Relaxed crystal structures

BaC7 (Cmmm), relaxed in r2SCAN:
{"group": "Cmmm", "cell": {"a": 17.399, "b": 4.312, "c": 5.321}, "sites": [["Ba", "4h", 0.1368, 0, 0.5], ["C", "4i", 0, 0.3336, 0], ["C", "8p", 0.0712, 0.1673, 0], ["C", "8p", 0.1427, 0.333, 0], ["C", "8p", 0.2142, 0.1665, 0]]}

BaC18H (P-6), relaxed in r2SCAN:
{"group": "P-6", "cell": {"a": 4.274, "c": 12.646}, "sites": [["Ba", "1a", 0, 0, 0], ["H", "1c", "1/3", "2/3", 0], ["C", "6l", 0.3332, 0.0001, 0.2236], ["C", "6l", 0.6669, 0.0001, 0.2236], ["C", "1b", 0, 0, 0.5], ["C", "1d", "1/3", "2/3", 0.5], ["C", "1f", "2/3", "1/3", 0.5], ["C", "3k", 0.3333, 0, 0.5]]}

Ba2C12HF (P-6m2), relaxed in r2SCAN:
{"group": "P-6m2", "cell": {"a": 4.315, "c": 11.35}, "sites": [["Ba", "1a", 0, 0, 0], ["H", "1c", "1/3", "2/3", 0], ["Ba", "1d", "1/3", "2/3", 0.5], ["F", "1b", 0, 0, 0.5], ["C", "12o", 0.3331, -0.0001, 0.2482]]}

BaB3C12N3H (P-6), relaxed in r2SCAN:
{"group": "P-6", "cell": {"a": 4.298, "c": 12.439}, "sites": [["Ba", "1a", 0, 0, 0], ["H", "1c", "1/3", "2/3", 0], ["C", "6l", 0.3332, 0.0001, 0.2274], ["C", "6l", 0.6669, 0.0001, 0.2274], ["N", "1b", 0, 0, 0.5], ["N", "1d", "1/3", "2/3", 0.5], ["N", "1f", "2/3", "1/3", 0.5], ["B", "3k", 0.3333, 0, 0.5]]}

Sr2C12HF (P-6m2), relaxed in r2SCAN:
{"group": "P-6m2", "cell": {"a": 4.291, "c": 10.789}, "sites": [["Sr", "1a", 0, 0, 0], ["H", "1c", "1/3", "2/3", 0], ["Sr", "1d", "1/3", "2/3", 0.5], ["F", "1b", 0, 0, 0.5], ["C", "12o", 0.3331, -0.0001, 0.2483]]}

KNa3C18F2 (P6/mmm), relaxed in r2SCAN:
{"group": "P6/mmm", "cell": {"a": 7.427, "c": 5.607}, "sites": [["K", "1b", 0, 0, 0.5], ["Na", "3g", 0.5, 0, 0.5], ["F", "2d", "1/3", "2/3", 0.5], ["C", "6l", 0.1115, 0.223, 0], ["C", "6l", 0.2225, 0.445, 0], ["C", "6l", 0.4444, 0.8888, 0]]}

Li2C9Br (P-3m1), relaxed in r2SCAN:
{"group": "P-3m1", "cell": {"a": 4.288, "c": 17.724}, "sites": [["Li", "2c", 0, 0, 0.1042], ["Li", "2d", "1/3", "2/3", 0.5611], ["Br", "2d", "1/3", "2/3", 0.4133], ["C", "6g", 0.3336, 0, 0], ["C", "12j", 0.3332, 0, 0.2093]]}

Li5C16F3 (P321), relaxed in r2SCAN:
{"group": "P321", "cell": {"a": 4.965, "c": 10.01}, "sites": [["Li", "1a", 0, 0, 0], ["Li", "2c", 0, 0, 0.3863], ["Li", "2d", "1/3", "2/3", 0.5423], ["F", "3f", 0.305, 0, 0.5], ["C", "2d", "1/3", "2/3", 0.1831], ["C", "2d", "1/3", "2/3", 0.8152], ["C", "6g", 0.1674, 0.3348, 0.1835], ["C", "6g", 0.3344, 0.1672, 0.1841]]}

Li3SrC16(BO3) (P-6m2), relaxed in r2SCAN:
{"group": "P-6m2", "cell": {"a": 4.987, "c": 10.192}, "sites": [["Li", "1a", 0, 0, 0], ["Li", "2g", 0, 0, 0.3877], ["Sr", "1d", "1/3", "2/3", 0.5], ["B", "1f", "2/3", "1/3", 0.5], ["C", "2h", "1/3", "2/3", 0.1823], ["C", "2i", "2/3", "1/3", 0.1791], ["C", "6n", 0.1671, 0.8329, 0.1815], ["C", "6n", 0.8326, 0.1674, 0.18], ["O", "3k", 0.8244, 0.1756, 0.5]]}

Li3C20Cl (Cmmm), relaxed in r2SCAN:
{"group": "Cmmm", "cell": {"a": 12.368, "b": 4.273, "c": 10.561}, "sites": [["Li", "2a", 0, 0, 0], ["Li", "4k", 0, 0, 0.3577], ["Cl", "2c", 0.5, 0, 0.5], ["C", "8n", 0, 0.334, 0.1731], ["C", "16r", 0.1007, 0.1674, 0.1747], ["C", "16r", 0.2006, 0.3337, 0.1745]]}

Ca2C12HF (P-6m2), relaxed in r2SCAN:
{"group": "P-6m2", "cell": {"a": 4.271, "c": 10.309}, "sites": [["Ca", "1a", 0, 0, 0], ["H", "1c", "1/3", "2/3", 0], ["Ca", "1d", "1/3", "2/3", 0.5], ["F", "1b", 0, 0, 0.5], ["C", "12o", 0.3332, -0.0001, 0.2477]]}

Sr2C12HF (P3m1), relaxed in r2SCAN:
{"group": "P3m1", "cell": {"a": 4.281, "c": 11.48}, "sites": [["Sr", "1b", "1/3", "2/3", 0.374], ["Sr", "1c", "2/3", "1/3", 0.6348], ["F", "1c", "2/3", "1/3", 0.4135], ["H", "1b", "1/3", "2/3", 0.5857], ["C", "6e", 0.3334, -0.0001, 0.1495], ["C", "6e", 0.3337, 0.0003, 0.857]]}

Ba2C12HF (P3m1), relaxed in r2SCAN:
{"group": "P3m1", "cell": {"a": 4.297, "c": 12.257}, "sites": [["Ba", "1b", "1/3", "2/3", 0.358], ["Ba", "1c", "2/3", "1/3", 0.6359], ["F", "1c", "2/3", "1/3", 0.4071], ["H", "1b", "1/3", "2/3", 0.572], ["C", "6e", 0.3334, -0.0001, 0.1326], ["C", "6e", 0.3335, 0.0002, 0.8592]]}
